Relaxed structures: Os(0001) on Ta-ended TaN(10−11) (tungsten carbide structure)

The metal film is strained to fit the substrate, and the learned potential PET-MAD placed it. DFT then relaxed the substrate's upper half and the film's two nearest planes, with the rest of the film rigid.

The interface (40 N, 56 Os and 40 Ta atoms), relaxed in r2SCAN+rVV10:
136
Lattice="-5.0826 8.2117 0 -9.2614 -2.7372 0 0 0 27.8239" pbc="T T F"
N -7.257 -0.37 5.5
N -3.148 -0.37 5.5
N -10.32 2.368 5.5
N -6.212 2.367 5.5
N -2.104 2.368 5.5
N -13.384 5.105 5.5
N -9.276 5.105 5.5
N -5.167 5.105 5.5
Ta -9.128 -1.223 5.764
Ta -5.02 -1.223 5.764
Ta -8.084 1.514 5.764
Ta -3.975 1.514 5.764
Ta -11.147 4.251 5.764
Ta -7.039 4.251 5.764
Ta -2.931 4.251 5.764
Ta -5.994 6.989 5.764
N -9.159 0.358 7.324
N -5.051 0.358 7.324
N -0.943 0.358 7.324
N -12.223 3.095 7.324
N -8.115 3.095 7.324
N -4.006 3.095 7.324
N -11.178 5.832 7.324
N -7.07 5.832 7.324
Ta -7.112 -0.423 7.636
Ta -3.003 -0.423 7.636
Ta -10.175 2.314 7.636
Ta -6.067 2.314 7.636
Ta -1.959 2.314 7.636
Ta -13.239 5.051 7.636
Ta -9.131 5.051 7.636
Ta -5.022 5.051 7.636
N -8.111 -1.608 9.235
N -11.175 1.129 9.235
N -7.066 1.129 9.235
N -2.958 1.129 9.235
N -10.13 3.866 9.235
N -6.022 3.866 9.235
N -9.085 6.603 9.235
N -4.977 6.603 9.235
Ta -12.181 3.079 9.544
Ta -8.072 3.077 9.545
Ta -7.03 5.822 9.547
Ta -9.116 0.338 9.558
Ta -5.006 0.34 9.559
Ta -0.9 0.348 9.556
Ta -3.962 3.075 9.553
Ta -11.136 5.824 9.552
N -10.106 -0.849 11.146
N -5.999 -0.848 11.147
N -9.063 1.886 11.125
N -4.952 1.883 11.134
N -12.125 4.633 11.119
N -8.019 4.635 11.111
N -3.91 4.63 11.118
N -6.973 7.371 11.143
Ta -10.083 3.852 11.44
Ta -5.979 3.858 11.445
Ta -8.055 -1.635 11.5
Ta -11.129 1.119 11.469
Ta -7.016 1.104 11.484
Ta -2.904 1.103 11.502
Ta -9.029 6.587 11.489
Ta -4.923 6.591 11.457
N -11.04 2.652 12.883
N -6.958 2.662 12.892
N -14.108 5.368 12.918
N -10.012 5.369 12.915
N -5.902 5.384 12.895
N -7.982 -0.075 12.995
N -3.866 -0.088 12.951
N -2.861 2.67 12.991
Ta -10.06 -0.781 13.45
Ta -9.052 1.912 13.423
Ta -4.948 1.946 13.425
Ta -12.059 4.54 13.434
Ta -7.987 4.573 13.412
Ta -3.912 4.612 13.421
Ta -5.922 -0.841 13.487
Ta -6.867 7.314 13.472
Os -2.888 -0.068 15.837
Os -7.615 -0.041 15.76
Os -5.274 1.148 15.844
Os -9.966 1.182 15.821
Os -12.411 2.703 15.828
Os -7.686 2.653 15.809
Os -2.981 2.655 15.762
Os -10.027 3.939 15.798
Os -5.356 3.914 15.785
Os -12.48 5.421 15.838
Os -7.82 5.45 15.829
Os -5.462 6.712 15.847
Os -9.825 -1.577 15.873
Os -10.177 6.694 15.899
Os -11.532 1.268 17.949
Os -6.843 1.267 17.944
Os -9.245 2.63 17.933
Os -4.549 2.63 17.931
Os -6.703 -1.46 17.98
Os -9.105 -0.117 17.963
Os -4.415 -0.106 18.007
Os -2.146 1.278 17.957
Os -11.64 4.018 17.978
Os -6.948 4.014 17.966
Os -9.351 5.349 17.999
Os -14.048 5.364 18.005
Os -4.671 5.352 17.968
Os -7.082 6.754 17.974
Os -9.826 -1.485 20.104
Os -5.131 -1.485 20.104
Os -7.543 -0.117 20.104
Os -2.848 -0.117 20.104
Os -9.955 1.252 20.104
Os -5.26 1.252 20.104
Os -12.367 2.621 20.104
Os -7.672 2.621 20.104
Os -2.977 2.621 20.104
Os -10.085 3.989 20.104
Os -5.389 3.989 20.104
Os -12.497 5.358 20.104
Os -7.801 5.358 20.104
Os -5.518 6.726 20.104
Os -6.696 -1.485 22.259
Os -9.108 -0.117 22.259
Os -4.413 -0.117 22.259
Os -11.52 1.252 22.259
Os -6.825 1.252 22.259
Os -2.13 1.252 22.259
Os -9.237 2.621 22.259
Os -4.542 2.621 22.259
Os -11.649 3.989 22.259
Os -6.954 3.989 22.259
Os -14.062 5.358 22.259
Os -9.367 5.358 22.259
Os -4.671 5.358 22.259
Os -7.083 6.726 22.259

The substrate's slab alone (40 N and 40 Ta atoms), relaxed in r2SCAN+rVV10:
80
Lattice="-5.0826 8.2117 0 -9.2614 -2.7372 0 0 0 27.8239" pbc="T T F"
N -7.257 -0.37 5.5
N -3.148 -0.37 5.5
N -10.32 2.368 5.5
N -6.212 2.367 5.5
N -2.104 2.368 5.5
N -13.384 5.105 5.5
N -9.276 5.105 5.5
N -5.167 5.105 5.5
Ta -9.128 -1.223 5.764
Ta -5.02 -1.223 5.764
Ta -8.084 1.514 5.764
Ta -3.975 1.514 5.764
Ta -11.147 4.251 5.764
Ta -7.039 4.251 5.764
Ta -2.931 4.251 5.764
Ta -5.994 6.989 5.764
N -9.159 0.358 7.324
N -5.051 0.358 7.324
N -0.943 0.358 7.324
N -12.223 3.095 7.324
N -8.115 3.095 7.324
N -4.006 3.095 7.324
N -11.178 5.832 7.324
N -7.07 5.832 7.324
Ta -7.112 -0.423 7.636
Ta -3.003 -0.423 7.636
Ta -10.175 2.314 7.636
Ta -6.067 2.314 7.636
Ta -1.959 2.314 7.636
Ta -13.239 5.051 7.636
Ta -9.131 5.051 7.636
Ta -5.022 5.051 7.636
N -8.111 -1.608 9.235
N -11.175 1.129 9.235
N -7.066 1.129 9.235
N -2.958 1.129 9.235
N -10.13 3.866 9.235
N -6.022 3.866 9.235
N -9.085 6.603 9.235
N -4.977 6.603 9.235
Ta -9.12 0.345 9.552
Ta -5.012 0.345 9.552
Ta -0.904 0.345 9.552
Ta -12.184 3.082 9.552
Ta -8.076 3.082 9.552
Ta -3.967 3.082 9.552
Ta -11.139 5.819 9.552
Ta -7.031 5.819 9.552
N -10.114 -0.843 11.167
N -6.006 -0.843 11.167
N -9.07 1.894 11.167
N -4.961 1.894 11.167
N -12.133 4.631 11.167
N -8.025 4.631 11.167
N -3.917 4.631 11.167
N -6.98 7.369 11.167
Ta -8.071 -1.623 11.458
Ta -11.134 1.114 11.458
Ta -7.026 1.114 11.458
Ta -2.918 1.114 11.458
Ta -10.09 3.852 11.458
Ta -5.981 3.852 11.458
Ta -9.045 6.589 11.458
Ta -4.936 6.589 11.458
N -7.985 -0.087 12.994
N -3.877 -0.087 12.994
N -11.049 2.65 12.994
N -6.94 2.65 12.994
N -2.832 2.65 12.994
N -14.112 5.387 12.994
N -10.004 5.387 12.994
N -5.896 5.387 12.994
Ta -10.094 -0.85 13.332
Ta -5.986 -0.85 13.332
Ta -9.05 1.887 13.332
Ta -4.941 1.887 13.332
Ta -12.113 4.624 13.332
Ta -8.005 4.624 13.332
Ta -3.897 4.624 13.332
Ta -6.96 7.361 13.332

The strained film alone (56 Os atoms), relaxed in r2SCAN+rVV10:
56
Lattice="-5.0826 8.2117 0 -9.2614 -2.7372 0 0 0 27.8239" pbc="T T F"
Os -9.841 -1.471 15.603
Os -5.146 -1.471 15.603
Os -7.558 -0.102 15.603
Os -2.862 -0.102 15.603
Os -9.97 1.267 15.603
Os -5.275 1.267 15.603
Os -12.382 2.635 15.603
Os -7.687 2.635 15.603
Os -2.992 2.635 15.603
Os -10.099 4.004 15.603
Os -5.404 4.004 15.603
Os -12.511 5.373 15.603
Os -7.816 5.373 15.603
Os -5.533 6.741 15.603
Os -6.712 -1.459 17.692
Os -9.124 -0.09 17.692
Os -4.429 -0.09 17.692
Os -11.536 1.278 17.692
Os -6.841 1.278 17.692
Os -2.146 1.278 17.692
Os -9.253 2.647 17.692
Os -4.558 2.647 17.692
Os -11.665 4.016 17.692
Os -6.97 4.016 17.692
Os -14.077 5.384 17.692
Os -9.382 5.384 17.692
Os -4.687 5.384 17.692
Os -7.099 6.753 17.692
Os -9.838 -1.476 19.841
Os -5.143 -1.476 19.841
Os -7.555 -0.108 19.841
Os -2.86 -0.108 19.841
Os -9.967 1.261 19.841
Os -5.272 1.261 19.841
Os -12.38 2.63 19.841
Os -7.684 2.63 19.841
Os -2.989 2.63 19.841
Os -10.097 3.998 19.841
Os -5.401 3.998 19.841
Os -12.509 5.367 19.841
Os -7.814 5.367 19.841
Os -5.53 6.736 19.841
Os -6.708 -1.476 21.997
Os -9.12 -0.108 21.997
Os -4.425 -0.108 21.997
Os -11.533 1.261 21.997
Os -6.837 1.261 21.997
Os -2.142 1.261 21.997
Os -9.249 2.63 21.997
Os -4.554 2.63 21.997
Os -11.662 3.998 21.997
Os -6.966 3.998 21.997
Os -14.074 5.367 21.997
Os -9.379 5.367 21.997
Os -4.683 5.367 21.997
Os -7.096 6.736 21.997
